Relaxed structures: Ni2Al3 with Co on 3 of 8 Ni sites

The cell and atoms relaxed within their starting symmetry. The learned potential PET-MAD chose the sites of any additives.

The crystal (Al12Co3Ni5), relaxed in r2SCAN:
{"group": "Cm", "cell": {"a": 9.736, "b": 7.986, "c": 8.46, "beta": 125.12}, "sites": [["Al", "2a", 0.0021, 0.5, 0.9984], ["Al", "2a", 0.1553, 0, 0.6643], ["Al", "2a", 0.1563, 0.5, 0.668], ["Al", "2a", 0.3435, 0, 0.336], ["Al", "2a", 0.3467, 0.5, 0.3375], ["Al", "2a", 0.4995, 0.5, 0.9997], ["Al", "4b", 0.0899, 0.2492, 0.83], ["Al", "4b", 0.2521, 0.2488, 0.501], ["Al", "4b", 0.4077, 0.2534, 0.1671], ["Co", "2a", 0.0941, 0, 0.3326], ["Co", "2a", 0.4039, 0.5, 0.6666], ["Co", "2a", 0.4062, 0, 0.6667], ["Ni", "2a", 0.0939, 0.5, 0.3322], ["Ni", "4b", 0.1564, 0.2498, 0.1667], ["Ni", "4b", 0.3432, 0.2496, 0.8341]]}
